Relaxed structures: amorphous Y56Al28Zr16 oxide

A learned potential made each cell by melting and quenching, and DFT then relaxed it at 0 K.

A cell of the glass, with its volume free (Al11O60Y21Zr6), relaxed in r2SCAN+rVV10:
98
Lattice="10.7476 0 0 0 10.7476 0 0 0 10.7476" pbc="T T T"
Y 7.33 4.185 0.046
O 7.094 6.71 0.008
O 10.643 2.057 0.312
O 4.459 7.625 0.328
Zr 3.064 6.043 0.548
Al 0.194 6.938 0.513
O 0.157 10.21 0.603
Al 9.412 0.616 0.888
O 2.551 3.876 0.93
O 1.749 7.581 1.124
O 8.124 2.014 1.317
Y 0.283 4.098 1.374
Y 1.633 0.735 1.504
Y 6.191 0.957 1.543
O 3.547 10.147 1.563
O 8.102 10.139 1.591
O 4.69 2.744 1.94
O 10.341 6.316 2.024
Y 5.95 6.815 2.008
O 7.167 4.872 2.115
O 4.245 5.378 2.27
O 5.833 9.197 2.491
O 10.138 0.814 2.626
Al 3.169 3.779 2.723
Al 7.544 9.28 3.006
O 7.795 7.581 3.135
Al 4.154 9.427 3.081
O 1.998 2.404 3.189
O 10.079 3.893 3.282
Y 1.127 7.612 3.295
O 1.523 10.031 3.318
Zr 5.929 3.934 3.42
O 1.999 5.146 3.384
O 6.537 1.918 3.617
Y 8.751 2.229 3.583
O 3.394 7.94 3.617
Y 8.93 5.806 3.75
Al 10.588 10.332 3.776
O 10.079 8.715 4.148
O 5.773 6.082 4.213
O 7.87 10.355 4.335
O 4.381 10.721 4.252
O 4.117 3.842 4.421
O 7.594 4.085 4.588
Y 3.587 6.135 4.794
Y 2.409 0.63 4.92
Y 0.967 3.9 4.944
O 0.131 6.237 4.994
O 0.033 0.501 5.259
Y 6.165 0.54 5.41
Al 6.407 6.643 5.741
O 9.716 3.012 5.835
O 6.285 8.423 5.901
Y 8.637 8.807 5.864
O 8.123 6.38 6.102
O 2.384 2.338 6.234
O 2.397 4.968 6.479
O 2.107 7.673 6.504
Y 4.253 3.592 6.641
Al 0.477 7.005 6.552
O 6.209 2.487 6.705
O 5.256 5.712 6.74
Y 7.841 3.946 6.764
O 2.841 10.426 6.827
O 8.285 0.122 6.866
Zr 9.877 1.291 6.884
O 10.147 8.228 7.34
Al 5.909 8.977 7.54
O 5.676 10.675 7.489
Al 2.862 8.849 7.561
O 0.053 5.752 7.755
O 0.341 0.578 8.227
O 4.448 8.348 8.245
Y 2.336 1.315 8.27
O 8.784 2.463 8.421
Zr 1.759 4.882 8.447
O 7.229 8.191 8.428
O 0.788 3.122 8.645
O 7.278 5.015 8.616
Y 8.885 6.502 8.627
O 3.453 3.319 8.672
Y 7.059 0.967 8.774
Y 5.453 6.37 9.066
O 2.241 9.315 9.2
O 3.216 6.04 9.254
Y 10.735 9.549 9.337
Al 10.076 2.9 9.59
O 8.735 10.701 9.904
O 9.767 7.738 10.243
O 6.052 2.249 10.311
O 3.201 1.054 10.352
O 9.472 4.379 10.372
O 5.84 10.197 10.352
O 1.054 5.586 10.486
Zr 3.925 9.517 10.455
Zr 4.163 2.967 10.599
O 5.05 4.803 10.574
Y 7.643 8.83 10.612

A cell of the glass, with its volume free (Al10O60Y22Zr6), relaxed in r2SCAN+rVV10:
98
Lattice="10.9766 0 0 0 10.9766 0 0 0 10.9766" pbc="T T T"
O 9.802 2.054 0.002
Y 1.522 10.337 0.009
Y 8.408 4.346 0.179
Y 0.689 6.745 0.159
O 9.706 7.692 0.183
Zr 5.971 2.265 0.3
O 1.624 2.22 0.537
O 4.066 8.667 0.546
Y 5.982 9.798 0.454
Y 3.112 3.864 0.562
O 6 4.767 0.571
O 10.618 4.462 0.653
O 6.87 7.615 0.685
Zr 5.011 6.76 0.774
O 2.793 6.063 0.919
O 7.516 2.718 1.545
O 1.512 8.791 1.748
O 4.555 2.766 1.811
O 3.145 0.339 1.948
Y 8.972 1.034 1.921
O 7.919 9.957 1.853
O 10.932 10.935 1.867
O 5.763 0.438 2.121
Y 8.676 7.686 2.12
O 8.599 5.322 2.354
O 0.418 6.379 2.545
Y 1.357 1.561 2.597
O 4.621 5.833 2.64
Zr 3.355 9.429 2.601
O 5.313 8.763 2.677
O 1.757 4.03 2.837
Zr 10.458 4.598 2.824
Zr 2.43 6.06 2.939
Al 0.368 9.549 2.926
Al 4.399 1.38 3.016
Y 6.215 4.111 2.953
O 10.28 2.461 3.056
Zr 6.754 10.069 3.54
O 9.972 8.776 3.648
O 2.997 7.837 3.836
O 7.362 8.03 3.903
O 1.568 10.3 3.981
O 2.924 1.833 4.136
O 5.489 2.255 4.134
O 8 0.799 4.159
Y 5.273 7.141 4.354
O 4.465 10.45 4.49
O 7.776 3.424 4.79
O 5.98 5.251 4.818
O 10.762 4.357 4.877
O 2.806 5.592 4.923
Al 6.857 1.898 5.073
Y 2.11 3.644 5.128
Y 9.693 2.365 5.253
Y 8.887 8.196 5.595
O 6.857 9.731 5.736
Y 2.47 0.244 5.766
Al 7.241 4.762 5.882
O 0.653 1.736 6.037
Y 2.236 7.548 5.964
Al 5.104 9.687 5.985
O 8.309 6.146 6.104
O 4.488 8.083 6.207
O 10.941 7.436 6.271
O 6.913 1.522 6.77
Y 10.168 5.379 6.926
O 1.933 9.475 7.065
O 9.203 3.402 7.168
O 1.26 4.264 7.239
O 2.841 2.009 7.255
O 6.607 4.034 7.331
O 4.784 10.578 7.402
Al 1.189 2.511 7.566
O 8.878 8.882 7.802
O 2.633 6.697 7.938
Y 7.209 10.504 7.924
Al 7.76 2.656 7.962
Y 0.2 8.687 8.257
O 8.637 1.085 8.505
Al 1.605 5.448 8.541
Y 4.204 1.182 8.749
O 0.04 6.298 8.845
O 0.332 2.247 9.021
Y 3.702 8.518 8.982
Y 5.834 4.812 9.171
O 6.363 9.049 9.347
Al 10.033 1.081 9.493
O 7.874 5.641 9.473
O 10.81 10.514 9.59
O 7.227 3.037 9.705
Y 8.097 7.698 9.663
O 3.208 10.644 9.731
O 4.731 6.586 9.785
O 1.613 8.378 9.935
O 4.48 3.065 9.981
O 1.639 4.438 9.969
O 6.01 0.646 10.125
Al 0.388 3.13 10.629

A cell of the glass, with its volume free (Al11O60Y21Zr6), relaxed in r2SCAN+rVV10:
98
Lattice="10.931 0 0 0 10.931 0 0 0 10.931" pbc="T T T"
Y 3.549 1.975 0.36
Al 5.028 8.789 0.408
Y 1.712 9.933 0.353
Y 10.308 5.85 0.543
O 10.121 2.983 0.618
O 1.548 5.887 0.553
Zr 6.658 0.406 1.03
Y 5.483 5.351 1.022
Al 2.782 7.052 0.962
O 6.124 7.489 0.981
O 8.109 4.884 1.094
O 10.796 10.651 1.202
O 9.398 7.661 1.255
O 2.734 0.437 1.65
O 7.714 9.804 1.758
O 1.711 8.248 1.898
O 5.014 9.719 1.935
O 7.816 1.976 2.077
O 3.121 3.321 2.073
O 3.81 6.251 2.137
Y 9.981 1.489 2.176
O 5.322 1.41 2.514
Y 9.748 9.291 2.545
O 5.811 3.85 2.771
Zr 8.643 4.568 3.007
O 10.358 5.644 2.965
Y 2.005 4.987 3.117
Zr 3.871 10.834 3.216
Al 4.273 3.026 3.315
Y 6.422 8.333 3.251
Al 6.756 2.365 3.442
O 9.984 3.088 3.607
Al 1.67 8.278 3.642
O 7.59 6.242 3.713
O 9.813 0.17 4.016
O 0.04 8.543 4.244
O 2.406 9.811 4.18
O 8.251 8.766 4.28
O 2.07 6.777 4.41
O 7.487 3.655 4.548
O 3.98 4.343 4.525
O 3.905 1.637 4.56
O 5.304 10.118 4.666
O 1.458 3.681 4.831
Y 9.522 6.948 4.816
O 6.75 1.317 4.917
Y 5.867 5.406 4.881
O 5.219 7.504 5.08
Al 10.695 3.424 5.181
Y 0.538 10.583 5.412
Y 8.162 10.566 5.53
Al 5.154 0.913 5.696
O 9.821 4.851 5.796
Al 5.14 8.984 6.158
O 10.462 2.013 6.273
Y 3.186 3.296 6.284
Y 2.562 6.954 6.485
Y 7.38 2.954 6.702
O 1.375 8.899 6.767
O 6.792 9.152 6.774
O 5.176 2.27 6.936
O 6.471 4.997 6.944
O 9.928 10.097 6.888
O 4.538 10.69 6.946
O 1.883 0.754 6.958
O 9.076 7.325 6.971
O 3.933 8.377 7.406
O 7.491 0.835 7.518
O 3.676 5.263 7.496
Al 0.75 1.996 7.554
O 1.537 3.525 7.664
Al 7.746 8.17 7.801
O 0.869 6.545 7.876
Y 9.741 5.266 7.995
Zr 2.706 10.059 7.961
Zr 10.696 8.343 8.149
O 8.565 3.388 8.526
Zr 5.46 5.682 8.635
Y 9.206 0.419 8.741
Y 5.655 0.502 8.785
O 6.762 7.226 8.906
O 8.705 9.213 8.925
O 0.079 1.59 9.117
Y 2.119 5.066 9.319
O 0.983 9.52 9.25
O 3.379 0.139 9.611
O 9.72 6.97 9.578
O 10.876 4.556 9.671
O 6.255 4.489 9.975
Al 0.311 2.936 10.225
O 4.06 5.819 10.217
O 2.045 3.078 10.363
O 6.062 9.867 10.397
O 8.096 0.869 10.557
O 5.654 1.783 10.614
Y 7.884 3.141 10.588
Y 7.963 8.187 10.747
O 3.414 8.384 10.895

A cell of the glass, with its volume free (Al11O60Y21Zr6), relaxed in r2SCAN+rVV10:
98
Lattice="10.8587 0 0 0 10.8587 0 0 0 10.8587" pbc="T T T"
O 4.441 0.11 0.076
Al 10.093 3.14 0.21
Al 8.425 6.701 0.48
O 7.232 0.744 0.633
O 10.762 1.549 0.562
Al 2.962 10.207 0.638
Y 3.575 2.412 0.796
Y 0.413 8.405 0.788
Y 8.357 9.645 0.943
Y 5.296 7.308 1.155
O 3.361 8.589 1.228
Al 5.703 0.127 1.309
Y 1.555 5.202 1.531
O 7.413 5.634 1.525
Y 6.827 3.101 1.581
O 9.292 7.749 1.615
O 10.364 4.12 1.651
O 5.025 4.081 1.772
O 2.345 0.527 1.855
O 6.058 9.39 1.897
Al 0.58 0.829 2.066
O 10.735 10.086 2.157
O 5.205 1.387 2.417
O 3.436 6.084 2.383
O 2.524 3.414 2.555
O 0.947 7.249 2.66
Al 3.869 4.476 2.984
Al 9.862 3.393 3.149
Al 7.253 5.997 3.238
O 8.288 9.868 3.197
O 8.228 2.655 3.309
O 10.641 1.805 3.356
O 5.845 7.097 3.425
Y 2.873 8 3.368
Y 10.2 8.376 3.813
O 8.535 6.759 4.114
Zr 8.855 0.685 4.151
Y 3.783 1.029 4.161
Y 6.441 9.157 4.217
O 6.627 4.766 4.315
O 4.341 9.762 4.398
O 10.37 4.419 4.481
O 3.951 4.494 4.692
O 1.617 9.035 4.842
O 1.717 1.158 4.99
O 10.063 10.3 5.14
Al 9.431 5.754 5.278
Zr 5.241 6.053 5.32
O 3.374 6.962 5.331
O 7.282 0.083 5.408
O 4.903 2.218 5.584
O 10.551 7.069 5.64
Y 0.413 2.698 5.746
Y 7.087 3.126 5.839
O 9.066 1.819 5.965
Zr 1.127 10.427 6.1
O 5.818 7.824 6.218
Al 3.919 3.546 6.287
O 8.482 4.797 6.373
O 2.116 3.898 6.486
Y 1.548 6.174 6.491
Y 3.778 8.842 6.458
O 5.119 4.831 6.895
O 2.947 10.776 7.01
Zr 8.469 10.831 7.2
O 1.805 8.104 7.579
O 8.206 8.858 7.618
O 10.586 10.17 7.598
O 0.714 1.97 7.776
O 10.574 5.916 7.879
O 3.935 2.872 8.043
O 7.071 3.159 8.104
Y 10.128 8.117 8.225
O 6.555 0.325 8.273
Y 8.716 4.675 8.542
Y 4.216 0.579 8.63
O 2.133 5.497 8.569
Y 6.412 7.909 8.609
O 4.473 9.021 8.554
Zr 2.037 3.271 8.73
O 9.049 1.035 8.88
O 7.011 5.854 8.854
Y 5.259 4.541 9.119
Y 0.348 0.426 9.445
Zr 7.275 1.741 9.546
Al 0.461 5.632 9.467
Y 2.896 7.649 9.482
O 0.058 3.911 9.715
O 2.445 1.485 9.782
O 4.726 6.6 10.015
O 9.58 6.247 10.107
O 9.929 9.339 10.156
O 1.813 9.656 10.286
O 5.576 2.672 10.413
O 8.387 3.245 10.659
O 2.618 4.044 10.656
O 1.254 6.646 10.684
O 7.225 7.937 10.767

A cell of the glass, with its volume free (Al10O62Y22Zr7), relaxed in r2SCAN+rVV10:
101
Lattice="10.9392 0 0 0 10.9392 0 0 0 10.9392" pbc="T T T"
O 4.129 5.112 0.116
Y 2.474 6.693 0.099
O 0.374 5.576 0.15
Y 5.799 6.85 0.291
Y 7.81 4.128 0.527
Y 8.648 9.055 0.553
Al 10.772 3.953 0.655
O 6.406 9.246 0.831
O 10.378 10.927 0.85
Y 6.705 0.762 0.931
O 8.551 2.008 0.921
O 5.971 2.928 0.906
O 0.626 2.612 1.397
O 3.018 10.574 1.676
O 9.543 4.501 1.773
O 4.446 7.62 1.816
Y 1.066 9.494 1.813
O 6.642 5.504 1.89
O 1.557 7.28 2.042
O 10.055 8.349 2.108
O 3.412 2.501 2.184
Al 1.772 3.046 2.633
O 5.468 0.463 2.686
Al 3.738 0.82 2.728
Y 10.654 6.175 2.721
Y 9.806 1.448 2.816
Y 5.622 3.427 3.024
Y 5.705 9.115 2.991
O 8.219 10.597 3.023
O 1.505 4.734 3.128
O 7.739 7.825 3.208
Al 6.792 6.358 3.43
Y 3.167 6.727 3.365
O 7.869 2.64 3.507
O 0.141 10.466 3.703
O 4.373 4.921 3.76
Zr 9.387 9.056 3.936
O 0.891 2.19 3.972
O 2.977 0.503 4.245
O 6.95 5.016 4.526
O 5.568 7.215 4.472
O 10.694 7.482 4.567
O 2.921 8.572 4.603
Al 1.255 0.575 4.679
Al 8.298 3.908 4.674
O 9.785 4.845 4.695
Y 7.118 0.806 4.8
O 5.356 2.133 4.786
O 5.789 9.949 5.082
O 9.466 1.183 5.177
Y 1.131 4.15 5.349
O 2.832 5.91 5.519
Zr 4.809 5.596 5.647
O 8.606 8.633 5.817
Y 1.524 7.646 6.032
Y 3.686 10.213 5.986
Al 4.363 2.528 6.146
O 2.708 3.001 6.225
O 1.525 0.107 6.337
O 8.026 3.231 6.292
Y 9.556 6.482 6.339
Y 6.529 8.365 6.445
O 5.288 3.956 6.703
O 0.578 5.692 6.769
O 7.725 0.263 7.023
Zr 9.369 1.843 7.046
O 4.312 1.14 7.214
O 0.144 2.966 7.22
O 7.569 5.871 7.24
O 4.953 6.949 7.182
O 10.883 8.582 7.32
O 2.73 8.624 7.592
Y 1.974 1.593 7.909
O 5.203 9.587 7.891
Zr 6.913 4.001 7.966
Y 9.082 9.639 7.985
Al 4.276 8.123 8.244
O 10.384 0.538 8.487
Y 6.088 0.736 8.519
O 7.59 8.177 8.539
O 8.038 2.423 8.727
Y 0.638 4.631 8.702
O 9.688 5.987 8.689
Zr 1.176 9.154 8.928
O 5.445 3.012 9.044
Al 8 6.527 8.986
O 1.195 6.945 9.247
O 2.345 10.804 9.233
O 2.414 3.25 9.492
O 6.915 5.279 9.697
O 4.249 7.792 9.932
O 10.243 8.724 9.902
O 10.215 3.292 10.075
Al 10.4 6.909 10.06
O 8.061 10.878 10.08
Zr 9.68 1.224 10.353
O 5.001 0.83 10.467
Zr 4.211 3.173 10.552
Y 3.838 9.956 10.737
O 8.613 6.911 10.786
O 1.917 8.839 10.842

A cell of the glass, with its volume free (Al11O60Y21Zr6), relaxed in r2SCAN+rVV10:
98
Lattice="10.8718 0 0 0 10.8718 0 0 0 10.8718" pbc="T T T"
Y 5.903 1.943 0.065
Y 10.807 6.95 0.09
Y 0.711 1.686 0.293
Y 3.154 4.598 0.302
O 1.806 8.189 0.449
O 7.235 0.347 1.013
O 7.293 8.18 0.966
Al 8.876 0.991 1.186
O 9.602 2.609 1.273
O 7.081 3.397 1.265
O 9.434 5.483 1.301
O 5.067 5.6 1.322
O 4.509 8.384 1.336
O 4.467 2.92 1.496
Zr 2.695 9.745 1.487
O 4.379 0.064 1.874
O 2.575 6.027 2.047
O 1.279 3.39 2.107
O 1.643 0.491 2.349
O 10.218 7.905 2.334
Y 6.14 9.627 2.344
O 9.641 0.139 2.495
Zr 5.848 4.144 2.608
Y 8.168 6.8 2.578
Zr 10.181 4.01 2.703
Zr 4.129 7.058 2.81
Y 3.437 1.655 2.986
Al 9.562 9.379 3.015
O 2.482 8.677 3.288
O 6.107 6.094 3.46
Y 2.279 4.658 3.644
O 7.976 8.876 3.597
O 4.268 3.775 3.902
O 8.645 5.012 3.878
O 10.136 2.664 4.125
O 5.093 8.523 4.09
Y 0.314 0.763 4.175
O 0.371 5.318 4.322
Y 0.793 7.579 4.266
O 10.459 9.537 4.535
O 4.922 1.28 4.639
O 6.782 3.227 4.568
O 3.285 6.416 4.729
O 2.138 2.875 5.003
O 2.259 0.197 5.233
Al 6.527 1.644 5.308
Al 8.012 4.241 5.349
Y 3.493 9.27 5.455
Y 5.624 6.553 5.55
O 7.81 0.612 5.726
Zr 4.039 2.939 5.799
Y 8.498 9.453 5.835
Y 0.13 3.611 6.008
O 1.646 8.116 6.2
O 7.24 5.38 6.5
O 6.95 8.105 6.53
O 0.183 1.476 6.557
O 8.903 3.381 6.614
O 9.841 7.669 6.615
O 4.438 4.686 6.712
Al 1.784 0.846 6.802
O 5.773 2.12 6.955
O 4.394 7.652 7.023
O 5.003 10.188 7.059
Y 2.682 6.291 7.218
O 2.947 2.065 7.382
O 1.245 4.651 7.595
O 9.657 10.222 7.645
Al 5.675 8.672 7.672
Zr 0.209 8.76 7.753
Al 5.679 0.636 7.948
O 1.909 10.375 7.943
Y 9.084 1.509 8.029
Y 8.371 6.785 8.1
Y 6.231 4.117 8.167
O 7.143 0.204 8.736
O 1.46 7.474 8.774
Al 3.436 2.407 9.024
O 6.711 8.28 9.041
Al 0.418 4.45 9.143
O 4.381 0.861 9.236
O 9.82 5.504 9.196
Al 3.099 10.421 9.265
O 7.418 2.711 9.362
O 10.399 2.911 9.391
O 9.728 8.216 9.437
O 3.93 8.927 9.538
O 4.686 3.473 9.572
O 7.055 5.574 9.57
O 3.737 6.249 9.719
Al 2.746 7.676 9.935
O 2.171 2.821 10.079
Y 8.181 9.683 10.06
Y 8.644 4.095 10.521
O 1.158 5.232 10.534
O 9.658 0.432 10.565
Y 5.69 7.082 10.585
O 2.165 0.008 10.668
